Relaxed structures: P6/mmm CoSn(10-10) on P63/mmc Mg(0001)

3 cells of CoSn(10-10) on 8 of Mg(0001), with [1-210] along [1-100]; the film is strained by +4.0% and +0.4% in the plane and −1.4% along its normal. The learned potential PET-MAD placed the film on the substrate, for up to three pairs of terminations. DFT then relaxed up to 6 Å on each side of the interface, with the rest of the substrate held and the rest of the film rigid, and the same atoms of each slab alone.

The interface (27 Co, 40 Mg and 27 Sn atoms), relaxed in r2SCAN+rVV10:
94
Lattice="0 5.4417 0 -12.567 0 0 0 0 38.4" pbc="T T F"
Mg -10.996 0.907 7.052
Mg -7.854 0.907 7.052
Mg -4.712 0.907 7.052
Mg -1.571 0.907 7.052
Mg -9.425 3.628 7.052
Mg -6.283 3.628 7.052
Mg -3.142 3.628 7.052
Mg 0 3.628 7.052
Mg -9.424 1.813 9.669
Mg -6.282 1.813 9.669
Mg -3.14 1.813 9.669
Mg 0.001 1.813 9.669
Mg -10.995 4.534 9.669
Mg -7.853 4.534 9.669
Mg -4.711 4.534 9.669
Mg -1.57 4.534 9.669
Mg -10.996 0.907 12.266
Mg -7.854 0.907 12.266
Mg -4.713 0.907 12.266
Mg -1.571 0.907 12.266
Mg -9.425 3.628 12.266
Mg -6.284 3.628 12.266
Mg -3.142 3.628 12.266
Mg 0 3.628 12.266
Mg -9.402 1.799 14.805
Mg -6.31 1.799 14.805
Mg -12.537 1.851 14.794
Mg -3.175 1.851 14.794
Mg -11.03 4.544 14.876
Mg -4.683 4.543 14.877
Mg -7.856 4.585 14.857
Mg -1.573 4.51 14.951
Mg -1.574 1.107 17.217
Mg -9.373 3.549 17.258
Mg -6.345 3.549 17.259
Mg -11.036 0.938 17.375
Mg -4.681 0.939 17.373
Mg -12.369 3.52 17.842
Mg -3.348 3.52 17.843
Mg -7.857 1.011 17.922
Co -9.953 2.217 19.437
Co -5.758 2.218 19.437
Co -1.573 2.361 19.492
Sn -1.575 5.05 19.649
Sn -9.993 4.96 19.651
Sn -5.716 4.96 19.651
Sn -7.856 2.277 20.841
Sn -12.039 2.264 20.856
Sn -3.673 2.264 20.857
Co -9.955 0.944 21.783
Co -5.758 0.944 21.783
Co -1.573 0.966 21.786
Co -9.948 3.581 21.777
Co -5.765 3.581 21.778
Co -1.573 3.601 21.798
Sn -12.046 4.989 22.435
Sn -7.856 4.995 22.426
Sn -3.666 4.989 22.436
Sn -9.948 2.268 23.982
Sn -5.764 2.268 23.982
Sn -1.573 2.277 23.987
Co -9.95 4.989 23.962
Co -5.763 4.989 23.962
Co -1.572 5 23.967
Sn -12.045 4.992 25.471
Sn -7.856 4.992 25.471
Sn -3.667 4.992 25.471
Co -9.95 0.91 26.191
Co -5.761 0.91 26.191
Co -1.572 0.91 26.191
Co -9.951 3.631 26.191
Co -5.762 3.631 26.191
Co -1.573 3.631 26.191
Sn -12.046 2.272 26.954
Sn -7.857 2.272 26.954
Sn -3.668 2.272 26.954
Sn -9.945 4.992 28.358
Sn -5.756 4.992 28.358
Sn -1.567 4.992 28.358
Co -9.952 2.274 28.458
Co -5.763 2.274 28.458
Co -1.574 2.274 28.458
Sn -12.046 2.27 30.078
Sn -7.857 2.27 30.078
Sn -3.668 2.27 30.078
Co -9.952 0.827 30.509
Co -5.763 0.827 30.509
Co -1.574 0.827 30.509
Co -9.953 3.714 30.509
Co -5.764 3.714 30.509
Co -1.575 3.714 30.509
Sn -12.047 4.991 31.36
Sn -7.858 4.991 31.36
Sn -3.669 4.991 31.36

The strained slab of P6/mmm CoSn(10-10) alone (27 Co and 27 Sn atoms), relaxed in r2SCAN+rVV10:
54
Lattice="0 5.4417 0 -12.567 0 0 0 0 25.6" pbc="T T F"
Co -9.951 2.284 6.912
Co -5.76 2.28 6.912
Co -1.573 2.284 6.912
Sn -9.949 5.002 6.927
Sn -5.756 5.003 6.927
Sn -1.569 5.002 6.927
Sn -12.046 2.281 8.198
Sn -7.856 2.281 8.195
Sn -3.666 2.281 8.199
Co -9.95 0.953 9.113
Co -5.761 0.954 9.114
Co -1.572 0.953 9.114
Co -9.95 3.609 9.114
Co -5.761 3.609 9.113
Co -1.572 3.61 9.115
Sn -12.044 5.002 9.753
Sn -7.856 5.002 9.752
Sn -3.667 5.002 9.753
Sn -9.949 2.28 11.315
Sn -5.761 2.281 11.315
Sn -1.572 2.28 11.315
Co -9.95 5.002 11.303
Co -5.761 5.002 11.303
Co -1.572 5.002 11.303
Sn -12.045 5.001 12.803
Sn -7.856 5.001 12.803
Sn -3.667 5.001 12.803
Co -9.95 0.919 13.524
Co -5.761 0.919 13.524
Co -1.572 0.919 13.524
Co -9.95 3.64 13.524
Co -5.761 3.64 13.524
Co -1.572 3.64 13.524
Sn -12.046 2.281 14.287
Sn -7.857 2.281 14.287
Sn -3.668 2.281 14.287
Sn -9.945 5.001 15.691
Sn -5.756 5.001 15.691
Sn -1.567 5.001 15.691
Co -9.952 2.283 15.791
Co -5.763 2.283 15.791
Co -1.574 2.283 15.791
Sn -12.046 2.279 17.411
Sn -7.857 2.279 17.411
Sn -3.668 2.279 17.411
Co -9.951 0.835 17.841
Co -5.762 0.835 17.841
Co -1.573 0.835 17.841
Co -9.953 3.722 17.842
Co -5.764 3.722 17.842
Co -1.575 3.722 17.842
Sn -12.047 5 18.693
Sn -7.858 5 18.693
Sn -3.669 5 18.693

The interface (27 Co, 40 Mg and 27 Sn atoms), relaxed in r2SCAN+rVV10:
94
Lattice="0 5.4417 0 -12.567 0 0 0 0 38.4" pbc="T T F"
Mg -10.996 0.907 7.177
Mg -7.854 0.907 7.177
Mg -4.712 0.907 7.177
Mg -1.571 0.907 7.177
Mg -9.425 3.628 7.177
Mg -6.283 3.628 7.177
Mg -3.142 3.628 7.177
Mg 0 3.628 7.177
Mg -9.424 1.813 9.793
Mg -6.282 1.813 9.793
Mg -3.14 1.813 9.793
Mg 0.001 1.813 9.793
Mg -10.995 4.534 9.793
Mg -7.853 4.534 9.793
Mg -4.711 4.534 9.793
Mg -1.57 4.534 9.793
Mg -10.996 0.907 12.39
Mg -7.854 0.907 12.39
Mg -4.713 0.907 12.39
Mg -1.571 0.907 12.39
Mg -9.425 3.628 12.39
Mg -6.284 3.628 12.39
Mg -3.142 3.628 12.39
Mg 0 3.628 12.39
Mg -3.143 1.824 14.656
Mg -12.504 1.851 14.856
Mg -6.348 1.851 14.858
Mg -9.426 1.836 15.121
Mg -10.979 4.531 15.083
Mg -7.872 4.531 15.082
Mg -4.728 4.499 15.148
Mg -1.557 4.5 15.15
Mg -4.546 1.442 17.072
Mg -1.739 1.45 17.069
Mg -11.314 0.938 17.578
Mg -7.545 0.937 17.58
Mg -9.424 3.636 18.028
Mg -12.489 3.685 17.963
Mg -6.362 3.684 17.962
Mg -3.144 4.061 17.978
Sn -5.272 0.784 19.628
Sn -1.027 0.783 19.626
Sn -9.432 0.863 19.695
Co -3.149 2.235 20.026
Co -11.513 2.232 20.146
Co -7.353 2.234 20.143
Co -11.479 4.884 20.143
Co -7.387 4.882 20.139
Co -3.15 4.998 20.385
Sn -5.234 3.535 20.884
Sn -1.065 3.534 20.883
Sn -9.433 3.558 20.998
Sn -11.534 0.821 22.405
Sn -7.333 0.821 22.404
Co -11.551 3.538 22.404
Co -7.315 3.538 22.404
Co -3.149 3.505 22.393
Sn -3.15 0.886 22.46
Sn -5.24 3.539 23.922
Sn -1.06 3.539 23.922
Sn -9.433 3.537 23.953
Co -11.528 2.177 24.636
Co -7.339 2.177 24.636
Co -3.15 2.177 24.636
Co -11.528 4.898 24.636
Co -7.339 4.898 24.636
Co -3.15 4.898 24.636
Sn -9.434 0.817 25.356
Sn -5.244 0.817 25.356
Sn -1.055 0.817 25.356
Sn -11.524 3.538 26.846
Sn -7.335 3.538 26.846
Sn -3.146 3.538 26.846
Co -11.527 0.821 26.86
Co -7.338 0.821 26.86
Co -3.149 0.821 26.86
Sn -9.435 0.818 28.386
Sn -5.246 0.818 28.386
Sn -1.057 0.818 28.386
Co -11.531 2.211 29.066
Co -7.342 2.211 29.066
Co -3.153 2.211 29.066
Co -11.529 4.865 29.063
Co -7.34 4.865 29.063
Co -3.151 4.865 29.063
Sn -9.437 3.538 29.926
Sn -5.247 3.538 29.926
Sn -1.058 3.538 29.926
Co -11.531 3.543 31.236
Co -7.342 3.543 31.236
Co -3.153 3.543 31.236
Sn -11.527 0.819 31.253
Sn -7.338 0.819 31.253
Sn -3.149 0.819 31.253

The strained slab of P6/mmm CoSn(10-10) alone (27 Co and 27 Sn atoms), relaxed in r2SCAN+rVV10:
54
Lattice="0 5.4417 0 -12.567 0 0 0 0 25.6" pbc="T T F"
Sn -9.435 0.827 6.988
Sn -5.246 0.827 6.988
Sn -1.057 0.827 6.988
Co -11.529 2.084 7.77
Co -7.34 2.084 7.77
Co -3.151 2.084 7.77
Co -11.529 5.012 7.77
Co -7.34 5.012 7.77
Co -3.151 5.012 7.77
Sn -9.435 3.548 8.199
Sn -5.246 3.548 8.199
Sn -1.057 3.548 8.199
Co -11.529 3.548 9.803
Co -7.34 3.548 9.803
Co -3.151 3.548 9.803
Sn -11.53 0.827 9.931
Sn -7.341 0.827 9.931
Sn -3.152 0.827 9.931
Sn -9.435 3.548 11.299
Sn -5.246 3.548 11.299
Sn -1.057 3.548 11.299
Co -11.53 2.187 12.078
Co -7.341 2.187 12.078
Co -3.152 2.187 12.078
Co -11.53 4.908 12.078
Co -7.341 4.908 12.078
Co -3.151 4.908 12.078
Sn -9.435 0.827 12.798
Sn -5.246 0.827 12.798
Sn -1.057 0.827 12.798
Co -11.529 0.831 14.302
Co -7.34 0.831 14.302
Co -3.151 0.831 14.302
Sn -11.525 3.548 14.288
Sn -7.337 3.548 14.288
Sn -3.147 3.548 14.288
Sn -9.436 0.828 15.828
Sn -5.247 0.828 15.828
Sn -1.058 0.828 15.828
Co -11.533 2.221 16.508
Co -7.344 2.221 16.508
Co -3.155 2.221 16.508
Co -11.531 4.876 16.505
Co -7.342 4.876 16.505
Co -3.153 4.876 16.505
Sn -9.438 3.549 17.368
Sn -5.249 3.549 17.368
Sn -1.06 3.549 17.368
Sn -11.528 0.829 18.695
Sn -7.339 0.829 18.695
Sn -3.151 0.829 18.695
Co -11.533 3.553 18.678
Co -7.344 3.553 18.678
Co -3.155 3.553 18.678
